Relaxed structures from a DFT study of the aqueous cleavage of the Si-O bond of Si(OSiH3)2(OH)-OSiH3 (a cluster model of SiO2) by HF with H3PO4; 3 further explicit waters, its parts already together

They can include metastable forms and fragments. Learned potentials proposed many of the starting structures.

The reactants' complex (1 F, 20 H, 11 O, 1 P and 4 Si atoms, singlet), relaxed in B3LYP-D4 in a continuum of water:
37
pbc="F F F"
O 0.605 0.368 -1.792
Si -0.535 1.256 -1.045
O -1.959 0.488 -1.106
Si -3.41 0.163 -0.393
O -0.135 1.507 0.505
Si 0.508 2.427 1.706
O -0.619 2.687 -1.808
Si -1.318 4.179 -1.881
F 0.306 -2.143 -2.198
O 0.982 -1.996 3.714
P 1 -1.873 2.136
O -0.454 -1.507 1.718
O 1.516 -3.087 1.434
O 1.92 -0.617 2
O 2.312 -2.719 -0.99
O 2.866 -0.199 -0.405
O -1.442 -2.635 -0.313
H 0.434 -0.602 -1.989
H -4.07 -0.917 -1.157
H -4.251 1.385 -0.434
H -3.212 -0.245 1.016
H 0.085 1.865 3.007
H 1.986 2.442 1.608
H 0 3.816 1.572
H -1.916 4.357 -3.224
H -2.37 4.294 -0.842
H -0.275 5.206 -1.655
H -0.818 -2.489 -1.074
H 0.34 -2.637 4.067
H 2.731 -1.818 -0.859
H 1.998 -2.966 -0.052
H 3.649 0.357 -0.538
H 1.429 -2.516 -1.557
H 2.133 0.182 -0.951
H 2.305 -0.431 1.084
H -0.844 -1.986 0.88
H -1.475 -3.595 -0.185

The products' complex (1 F, 20 H, 11 O, 1 P and 4 Si atoms, singlet), relaxed in B3LYP-D4 in a continuum of water:
37
pbc="F F F"
O 0.103 -2.143 2.14
Si 1.34 -1.132 2.351
O 2.239 -0.979 0.996
Si 2.822 -1.939 -0.249
O 0.928 0.336 2.822
Si 0.743 1.771 3.607
O -1.193 -1.654 -0.156
Si -1.929 -2.804 -1.111
F 2.253 -1.8 3.488
O 1.982 1.595 0.004
P 0.571 1.59 -0.705
O -0.495 2.104 0.315
O 0.768 2.726 -1.749
O 0.226 0.248 -1.274
O -1.63 0.334 -3.337
O -2.246 0.488 1.248
O -1.188 3.015 -3.364
H -0.435 -2.031 1.311
H 3.335 -1.019 -1.283
H 1.725 -2.779 -0.775
H 3.909 -2.789 0.286
H -0.694 2.123 3.609
H 1.228 1.619 4.999
H 1.528 2.811 2.909
H -3.21 -2.289 -1.652
H -1.033 -3.181 -2.23
H -2.186 -3.968 -0.234
H -0.935 0.213 -2.651
H 2.198 0.746 0.456
H -1.174 1.433 0.698
H -0.032 2.895 -2.381
H -1.295 -0.124 -4.123
H -1.469 2.066 -3.448
H -2.151 0.364 2.206
H -0.635 -0.944 -0.596
H -2.024 -0.382 0.848
H -1.944 3.48 -2.973

An intermediate (1 F, 20 H, 11 O, 1 P and 4 Si atoms, singlet), relaxed in B3LYP-D4 in a continuum of water:
37
pbc="F F F"
O 0.934 0.455 1.264
Si 0.698 -1.028 0.497
O 0.442 -2.427 1.338
Si 1.348 -3.66 1.948
O 0.777 -1.095 -1.189
Si -0.214 -1.905 -2.254
O -1.032 -0.687 0.434
Si -2.25 -1.347 1.334
F 2.431 -1.273 0.555
O -0.464 2.589 0.894
P -0.804 2.678 -0.638
O -1.784 3.877 -0.795
O 0.393 2.892 -1.508
O -1.606 1.379 -1.004
O 3.944 0.834 -0.391
O -4.038 3.687 0.451
O 2.043 1.065 -2.084
H 1.856 0.676 1.464
H 2.287 -3.171 2.985
H 2.108 -4.341 0.872
H 0.402 -4.623 2.561
H -1.369 -1.071 -2.651
H 0.608 -2.206 -3.448
H -0.688 -3.161 -1.63
H -1.959 -1.276 2.787
H -3.46 -0.537 1.047
H -2.518 -2.753 0.952
H 3.615 -0.003 0.004
H 0.085 1.766 1.128
H -2.67 3.799 -0.295
H 1.392 1.836 -1.838
H 4.814 0.624 -0.767
H 1.567 0.216 -1.841
H -4.425 2.806 0.311
H -1.407 0.549 -0.443
H -3.914 3.752 1.412
H 2.859 1.084 -1.457

An intermediate (1 F, 20 H, 11 O, 1 P and 4 Si atoms, singlet), relaxed in B3LYP-D4 in a continuum of water:
37
pbc="F F F"
O 0.975 0.363 1.898
Si 1.077 -1.219 1.344
O 0.104 -2.401 1.946
Si 0.198 -3.648 3.027
O 1.894 -1.481 -0.045
Si 1.7 -1.787 -1.651
O -0.523 -0.769 0.304
Si -1.991 -1.61 0.42
F 2.373 -1.581 2.349
O 1.13 2.509 0.247
P -0.272 2.69 -0.461
O -1.271 3.276 0.592
O -0.098 3.839 -1.477
O -0.734 1.383 -1.044
O -0.796 0.929 -3.748
O -1.372 1.715 2.647
O 0.496 3.288 -3.859
H 1.623 0.564 2.593
H -1.113 -4.335 2.992
H 0.459 -3.132 4.39
H 1.271 -4.591 2.632
H 0.562 -2.71 -1.874
H 1.465 -0.525 -2.39
H 2.952 -2.415 -2.134
H -2.871 -0.909 -0.542
H -1.811 -3.013 0.004
H -2.554 -1.5 1.779
H -0.249 0.152 -3.941
H 1.154 1.721 0.857
H -1.385 2.684 1.419
H 0.189 3.606 -2.457
H -0.804 0.995 -2.764
H 0.088 2.385 -3.963
H -2.148 1.133 2.677
H -0.561 0.103 -0.235
H -0.608 1.127 2.453
H 1.45 3.162 -3.985
